Relaxed structures: R-3m Cs2O(0001) on P3221 SiO2(10-10)

7 cells of Cs2O(0001) on 4 of SiO2(10-10), with [5-4-10] along [0001]; the film is strained by +2.4% and −2.1% in the plane and −0.1% along its normal. The learned potential PET-MAD placed the film on the substrate, for up to three pairs of terminations. DFT then relaxed up to 6 Å on each side of the interface, with the rest of the substrate held and the rest of the film rigid, and the same atoms of each slab alone.

The interface (42 Cs, 141 O and 60 Si atoms), relaxed in r2SCAN+rVV10:
243
Lattice="0 10.7655 0 -9.748 -5.3827 0 0 0 53.76" pbc="T T F"
O -5.275 -0.878 7.238
O -5.275 4.505 7.238
O -0.401 4.505 7.238
O -0.401 9.888 7.238
Si -4.905 -1.629 8.489
Si -4.905 3.753 8.489
Si -0.031 3.753 8.489
Si -0.031 9.136 8.489
O -5.613 -2.964 9.031
O -5.613 2.419 9.031
O -0.739 2.419 9.031
O -0.739 7.802 9.031
O -8.673 -1.187 9.585
O -3.799 -1.187 9.585
O -8.673 4.196 9.585
O -3.799 4.196 9.585
O -7.62 -4.205 10.175
O -7.62 1.178 10.175
O -2.746 1.178 10.175
O -2.746 6.56 10.175
Si -6.153 1.794 10.421
Si -1.279 1.794 10.421
Si -6.153 7.177 10.421
Si -1.279 7.177 10.421
Si -8.588 -0.003 10.697
Si -3.714 -0.002 10.697
Si -8.588 5.38 10.697
Si -3.714 5.38 10.697
O -5.193 0.599 10.927
O -0.319 0.599 10.927
O -5.193 5.982 10.927
O -0.319 5.982 10.927
O -6.186 -2.411 11.523
O -6.186 2.972 11.523
O -1.312 2.972 11.523
O -1.312 8.355 11.523
O -8.052 -0.623 12.08
O -3.178 -0.623 12.08
O -8.052 4.76 12.08
O -3.178 4.76 12.08
Si -7.129 -1.804 12.683
Si -7.129 3.579 12.683
Si -2.255 3.579 12.683
Si -2.255 8.961 12.683
O -8.072 -2.987 13.248
O -8.072 2.396 13.248
O -3.198 2.396 13.248
O -3.198 7.778 13.248
O -6.204 -1.19 13.848
O -6.204 4.193 13.848
O -1.33 4.193 13.848
O -1.33 9.575 13.848
O -5.219 1.19 14.416
O -0.345 1.19 14.416
O -5.219 6.573 14.416
O -0.345 6.573 14.416
Si -8.616 -3.588 14.642
Si -8.616 1.794 14.642
Si -3.742 1.794 14.642
Si -3.742 7.177 14.642
Si -6.179 0 14.942
Si -1.305 0 14.942
Si -6.179 5.383 14.942
Si -1.305 5.383 14.942
O -7.656 0.604 15.168
O -2.782 0.604 15.168
O -7.656 5.987 15.168
O -2.782 5.987 15.168
O -8.641 -2.398 15.737
O -8.641 2.984 15.737
O -3.767 2.984 15.737
O -3.767 8.367 15.737
O -5.636 -0.604 16.334
O -5.636 4.779 16.334
O -0.762 4.779 16.334
O -0.762 10.161 16.334
Si -9.575 -1.794 16.903
Si -4.701 -1.794 16.903
Si -9.575 3.589 16.903
Si -4.701 3.589 16.903
O -5.636 -2.984 17.471
O -5.636 2.398 17.471
O -0.762 2.398 17.471
O -0.762 7.781 17.471
O -8.641 -1.19 18.069
O -3.767 -1.19 18.069
O -8.641 4.193 18.069
O -3.767 4.193 18.069
O -7.656 -4.193 18.637
O -7.656 1.19 18.637
O -2.782 1.19 18.637
O -2.782 6.573 18.637
Si -6.179 1.794 18.863
Si -1.305 1.794 18.863
Si -6.179 7.177 18.863
Si -1.305 7.177 18.863
Si -8.616 0 19.163
Si -3.742 0 19.163
Si -8.616 5.383 19.163
Si -3.742 5.383 19.163
O -5.219 0.604 19.389
O -0.345 0.604 19.389
O -5.219 5.987 19.389
O -0.345 5.987 19.389
O -6.204 -2.398 19.958
O -6.204 2.984 19.958
O -1.33 2.984 19.958
O -1.33 8.367 19.958
O -8.073 -0.604 20.555
O -3.199 -0.604 20.555
O -8.073 4.779 20.555
O -3.199 4.779 20.555
Si -7.138 -1.794 21.124
Si -7.138 3.588 21.124
Si -2.264 3.588 21.124
Si -2.264 8.971 21.124
O -8.073 -2.984 21.692
O -8.073 2.398 21.692
O -3.199 2.398 21.692
O -3.199 7.781 21.692
O -6.204 -1.19 22.29
O -6.204 4.193 22.29
O -1.33 4.193 22.29
O -1.33 9.575 22.29
O -5.219 1.19 22.858
O -0.345 1.19 22.858
O -5.219 6.573 22.858
O -0.345 6.573 22.858
Si -8.616 -3.588 23.084
Si -8.616 1.794 23.084
Si -3.742 1.794 23.084
Si -3.742 7.177 23.084
Si -6.147 -0.035 23.424
Si -1.321 -0.02 23.387
Si -6.194 5.383 23.37
Si -1.315 5.357 23.385
O -7.632 0.613 23.634
O -2.781 0.61 23.602
O -7.674 5.989 23.612
O -2.779 5.979 23.577
O -8.544 -2.324 24.119
O -3.648 8.375 24.146
O -8.576 3.033 24.153
O -3.807 2.989 24.222
O -0.885 4.584 24.747
O -5.737 4.752 24.75
O -0.884 9.974 24.735
O -5.595 -0.766 24.775
Si -9.392 -1.663 25.323
Si -9.409 3.741 25.343
Si -4.37 -1.657 25.393
Si -4.538 3.87 25.397
O -3.588 5.066 26.024
O -9.745 -3.073 26.176
O -8.62 -0.544 26.197
O -8.686 4.875 26.244
O -4.873 7.67 26.241
O -0.071 7.733 26.229
O -3.335 -0.98 26.353
O -5.159 3.063 26.588
O -7.308 1.641 26.755
Si -8.794 -4.409 26.904
Si -8.698 0.937 26.851
O -2.423 1.34 26.914
Si -3.819 6.362 26.925
O -7.295 -3.896 26.972
O -4.975 0.629 27.344
O -2.411 6.985 27.308
Si -5.86 1.955 27.58
Si -5.959 -3.271 27.673
Si -3.415 0.121 27.708
Si -1.247 2.117 27.66
Si -0.978 7.596 27.793
O -9.691 0.937 28.118
O -4.931 6.239 28.101
O -0.03 1.049 28.17
O -1.403 3.455 28.393
O -6.151 -2.074 28.599
O -0.907 8.818 28.703
O -6.151 2.43 29.027
Cs -4.008 3.619 30.706
Cs -5.589 -0.119 30.832
Cs -9.671 -0.977 30.875
Cs -8.345 2.917 30.928
Cs -1.353 0.413 31.009
Cs -2.889 7.624 30.983
Cs -6.959 6.708 31.066
O -2.243 5.237 32.488
O -9.229 -3.284 32.65
O -3.652 1.386 32.597
O -5.127 -2.541 32.715
O -7.885 0.613 32.652
O -6.491 4.463 32.692
O -1.03 9.04 32.838
Cs -5.973 2.128 33.933
Cs -1.813 2.904 33.922
Cs -7.404 -1.705 34.019
Cs -4.531 5.877 33.987
Cs -0.453 6.685 34
Cs -3.341 -0.916 34.069
Cs -8.812 5.169 34.076
Cs -9.297 -3.215 37.343
Cs -5.12 -2.446 37.343
Cs -7.905 0.63 37.343
Cs -3.727 1.399 37.343
Cs -6.512 4.475 37.343
Cs -2.335 5.244 37.343
Cs -0.942 9.089 37.343
O -7.441 -1.677 38.858
O -3.263 -0.908 38.858
O -6.048 2.168 38.858
O -1.87 2.937 38.858
O -8.833 5.244 38.858
O -4.656 6.013 38.858
O -0.478 6.782 38.858
Cs -5.584 -0.139 40.373
Cs -1.406 0.63 40.373
Cs -8.369 2.937 40.373
Cs -4.191 3.706 40.373
Cs -0.014 4.475 40.373
Cs -6.977 6.782 40.373
Cs -2.799 7.551 40.373
Cs -7.458 -1.662 43.754
Cs -3.28 -0.893 43.754
Cs -6.066 2.183 43.754
Cs -1.888 2.952 43.754
Cs -8.851 5.259 43.754
Cs -4.673 6.027 43.754
Cs -0.495 6.796 43.754
O -5.588 -0.137 45.225
O -1.41 0.633 45.225
O -8.373 2.939 45.225
O -4.195 3.708 45.225
O -0.017 4.477 45.225
O -6.98 6.784 45.225
O -2.802 7.553 45.225
Cs -9.304 -3.212 46.77
Cs -5.126 -2.443 46.77
Cs -7.912 0.633 46.77
Cs -3.734 1.402 46.77
Cs -6.519 4.478 46.77
Cs -2.341 5.247 46.77
Cs -0.949 9.092 46.77

The strained slab of R-3m Cs2O(0001) alone (42 Cs and 21 O atoms), relaxed in r2SCAN+rVV10:
63
Lattice="0 10.7655 0 -9.748 -5.3827 0 0 0 28.8" pbc="T T F"
Cs -9.697 -0.971 6.499
Cs -5.514 -0.211 6.519
Cs -1.345 0.557 6.506
Cs -8.299 2.872 6.511
Cs -4.13 3.632 6.517
Cs -6.906 6.713 6.515
Cs -2.74 7.486 6.516
O -9.235 -3.289 8
O -5.059 -2.514 8.039
O -7.842 0.556 8.013
O -3.663 1.329 8.031
O -6.453 4.404 8.03
O -2.27 5.173 8.014
O -0.879 9.015 8.017
Cs -7.388 -1.761 9.521
Cs -3.193 -0.986 9.531
Cs -5.99 2.082 9.527
Cs -1.798 2.858 9.517
Cs -8.773 5.167 9.521
Cs -4.586 5.929 9.528
Cs -0.412 6.699 9.518
Cs -9.276 -3.243 12.847
Cs -5.098 -2.474 12.847
Cs -7.884 0.602 12.847
Cs -3.706 1.371 12.847
Cs -6.491 4.447 12.847
Cs -2.313 5.216 12.847
Cs -0.921 9.061 12.847
O -7.419 -1.705 14.362
O -3.242 -0.936 14.362
O -6.027 2.14 14.362
O -1.849 2.909 14.362
O -8.812 5.216 14.362
O -4.634 5.985 14.362
O -0.457 6.754 14.362
Cs -9.74 -0.936 15.877
Cs -5.563 -0.167 15.877
Cs -1.385 0.602 15.877
Cs -8.348 2.909 15.877
Cs -4.17 3.678 15.877
Cs -6.955 6.754 15.877
Cs -2.778 7.523 15.877
Cs -7.437 -1.69 19.258
Cs -3.259 -0.921 19.258
Cs -6.044 2.155 19.258
Cs -1.866 2.924 19.258
Cs -8.829 5.231 19.258
Cs -4.652 6 19.258
Cs -0.474 6.769 19.258
O -9.744 -0.933 20.729
O -5.566 -0.164 20.729
O -1.389 0.605 20.729
O -8.351 2.912 20.729
O -4.174 3.68 20.729
O -6.959 6.756 20.729
O -2.781 7.525 20.729
Cs -9.283 -3.24 22.274
Cs -5.105 -2.471 22.274
Cs -7.89 0.605 22.274
Cs -3.713 1.374 22.274
Cs -6.498 4.45 22.274
Cs -2.32 5.219 22.274
Cs -0.927 9.064 22.274

The interface (42 Cs, 141 O and 60 Si atoms), relaxed in r2SCAN+rVV10:
243
Lattice="0 10.7655 0 -9.748 -5.3827 0 0 0 53.76" pbc="T T F"
O -8.764 -1.437 7.191
O -3.89 -1.437 7.191
O -8.764 3.945 7.191
O -3.89 3.945 7.191
O -6.995 0.761 7.429
O -2.122 0.761 7.429
O -6.995 6.143 7.429
O -2.122 6.143 7.429
Si -8.28 -0.218 7.98
Si -3.406 -0.218 7.98
Si -8.28 5.165 7.98
Si -3.406 5.165 7.98
Si -5.91 1.584 8.198
Si -1.036 1.584 8.198
Si -5.91 6.967 8.198
Si -1.036 6.967 8.198
O -9.342 -4.351 8.287
O -9.342 1.032 8.287
O -4.468 1.032 8.287
O -4.468 6.415 8.287
O -6.19 -2.581 9.142
O -6.19 2.802 9.142
O -1.316 2.802 9.142
O -1.316 8.185 9.142
O -7.778 -0.52 9.545
O -2.904 -0.52 9.545
O -7.778 4.863 9.545
O -2.904 4.863 9.545
Si -7.112 -1.796 10.24
Si -7.112 3.586 10.24
Si -2.238 3.586 10.24
Si -2.238 8.969 10.24
O -8.122 -2.913 10.815
O -8.122 2.47 10.815
O -3.248 2.47 10.815
O -3.248 7.852 10.815
O -6.176 -1.223 11.426
O -6.176 4.16 11.426
O -1.302 4.16 11.426
O -1.302 9.543 11.426
O -5.216 1.18 11.949
O -0.342 1.18 11.949
O -5.216 6.563 11.949
O -0.342 6.563 11.949
Si -8.619 -3.581 12.194
Si -8.619 1.802 12.194
Si -3.745 1.802 12.194
Si -3.745 7.185 12.194
Si -6.179 0 12.495
Si -1.305 0 12.495
Si -6.179 5.383 12.495
Si -1.305 5.383 12.495
O -7.656 0.604 12.721
O -2.782 0.604 12.721
O -7.656 5.987 12.721
O -2.782 5.987 12.721
O -8.641 -2.398 13.289
O -8.641 2.984 13.289
O -3.767 2.984 13.289
O -3.767 8.367 13.289
O -5.636 -0.604 13.887
O -5.636 4.779 13.887
O -0.762 4.779 13.887
O -0.762 10.161 13.887
Si -9.575 -1.794 14.456
Si -4.701 -1.794 14.456
Si -9.575 3.589 14.456
Si -4.701 3.589 14.456
O -5.636 -2.984 15.024
O -5.636 2.398 15.024
O -0.762 2.398 15.024
O -0.762 7.781 15.024
O -8.641 -1.19 15.622
O -3.767 -1.19 15.622
O -8.641 4.193 15.622
O -3.767 4.193 15.622
O -7.656 -4.193 16.19
O -7.656 1.19 16.19
O -2.782 1.19 16.19
O -2.782 6.573 16.19
Si -6.179 1.794 16.416
Si -1.305 1.794 16.416
Si -6.179 7.177 16.416
Si -1.305 7.177 16.416
Si -8.616 0 16.716
Si -3.742 0 16.716
Si -8.616 5.383 16.716
Si -3.742 5.383 16.716
O -5.219 0.604 16.942
O -0.345 0.604 16.942
O -5.219 5.987 16.942
O -0.345 5.987 16.942
O -6.204 -2.398 17.51
O -6.204 2.984 17.51
O -1.33 2.984 17.51
O -1.33 8.367 17.51
O -8.073 -0.604 18.108
O -3.199 -0.604 18.108
O -8.073 4.779 18.108
O -3.199 4.779 18.108
Si -7.138 -1.794 18.677
Si -7.138 3.588 18.677
Si -2.264 3.588 18.677
Si -2.264 8.971 18.677
O -8.073 -2.984 19.245
O -8.073 2.398 19.245
O -3.199 2.398 19.245
O -3.199 7.781 19.245
O -6.204 -1.19 19.843
O -6.204 4.193 19.843
O -1.33 4.193 19.843
O -1.33 9.575 19.843
O -5.219 1.19 20.411
O -0.345 1.19 20.411
O -5.219 6.573 20.411
O -0.345 6.573 20.411
Si -8.616 -3.588 20.637
Si -8.616 1.794 20.637
Si -3.742 1.794 20.637
Si -3.742 7.177 20.637
Si -6.179 0 20.937
Si -1.305 0 20.937
Si -6.179 5.383 20.937
Si -1.305 5.383 20.937
O -7.656 0.604 21.163
O -2.782 0.604 21.163
O -7.656 5.987 21.163
O -2.782 5.987 21.163
O -8.641 -2.398 21.731
O -8.641 2.984 21.731
O -3.767 2.984 21.731
O -3.767 8.367 21.731
O -5.631 -0.591 22.332
O -0.786 4.728 22.327
O -5.643 4.774 22.329
O -0.761 10.168 22.33
Si -9.572 -1.818 22.916
Si -4.722 -1.807 22.888
Si -9.59 3.58 22.883
Si -4.62 3.664 22.922
O -5.704 -2.993 23.401
O -0.785 7.784 23.45
O -0.637 2.321 23.567
O -5.502 2.497 23.619
O -3.644 4.382 23.976
O -8.645 -1.17 24.065
O -3.82 -1.242 24.094
O -8.651 4.197 24.053
O -2.777 1.153 24.396
O -7.583 1.177 24.49
O -7.755 -4.14 24.634
O -2.772 6.737 24.828
Si -6.221 7.158 24.794
Si -6.139 1.772 24.892
Si -1.389 1.817 24.909
Si -1.262 7.284 24.921
Si -3.699 0.024 25.098
Si -8.585 0.061 25.096
Si -8.629 5.373 25.142
Si -3.692 5.442 25.219
O -5.255 5.977 25.31
O -5.207 0.543 25.419
O -0.27 6.093 25.399
O -0.476 0.415 25.497
O -6.253 -2.407 25.886
O -1.076 8.54 25.922
O -6.392 2.828 26.088
O -1.476 2.879 26.065
O -2.933 -0.465 26.43
O -7.941 -0.471 26.502
O -7.974 4.853 26.522
O -3.233 4.803 26.586
Si -1.391 9.901 26.753
Si -6.789 -1.444 27.03
Si -2.815 3.237 27.223
Si -6.989 3.782 27.197
O -0.808 10.083 28.151
O -6.345 -1.54 28.477
O -2.182 3.469 28.646
O -6.79 3.678 28.696
Cs -3.479 8.102 30.547
Cs -1.97 1.135 30.553
Cs -7.591 -3.527 30.652
Cs -6.214 0.503 30.729
Cs -9.066 3.475 30.716
Cs -4.621 4.146 30.724
Cs -0.652 4.907 30.688
O -3.916 -0.429 32.238
O -5.264 6.55 32.225
O -8.038 -1.2 32.326
O -1.199 7.28 32.297
O -9.427 -5.048 32.399
O -6.661 2.644 32.569
O -2.425 3.422 32.565
Cs -5.744 -1.939 33.689
Cs -8.625 1.103 33.74
Cs -7.083 5.006 33.744
Cs -1.629 9.611 33.687
Cs -4.301 1.83 33.794
Cs -0.127 2.637 33.79
Cs -3.008 5.81 33.75
Cs -9.434 -5.095 37.109
Cs -8.042 -1.25 37.109
Cs -3.864 -0.481 37.109
Cs -6.649 2.595 37.109
Cs -2.472 3.363 37.109
Cs -5.257 6.439 37.109
Cs -1.079 7.208 37.109
O -5.721 -2.019 38.625
O -8.506 1.057 38.625
O -4.328 1.825 38.625
O -0.151 2.594 38.625
O -7.113 4.901 38.625
O -2.936 5.67 38.625
O -1.543 9.515 38.625
Cs -7.578 -3.557 40.14
Cs -6.185 0.288 40.14
Cs -2.007 1.057 40.14
Cs -8.97 3.363 40.14
Cs -4.793 4.132 40.14
Cs -0.615 4.901 40.14
Cs -3.4 7.977 40.14
Cs -5.704 -2.034 43.521
Cs -8.489 1.042 43.521
Cs -4.311 1.811 43.521
Cs -0.133 2.58 43.521
Cs -7.096 4.887 43.521
Cs -2.918 5.655 43.521
Cs -1.526 9.5 43.521
O -7.574 -3.56 44.992
O -6.181 0.285 44.992
O -2.004 1.054 44.992
O -8.967 3.361 44.992
O -4.789 4.13 44.992
O -0.611 4.899 44.992
O -3.396 7.975 44.992
Cs -9.428 -5.098 46.537
Cs -8.035 -1.253 46.537
Cs -3.857 -0.484 46.537
Cs -6.643 2.592 46.537
Cs -2.465 3.361 46.537
Cs -5.25 6.436 46.537
Cs -1.072 7.205 46.537
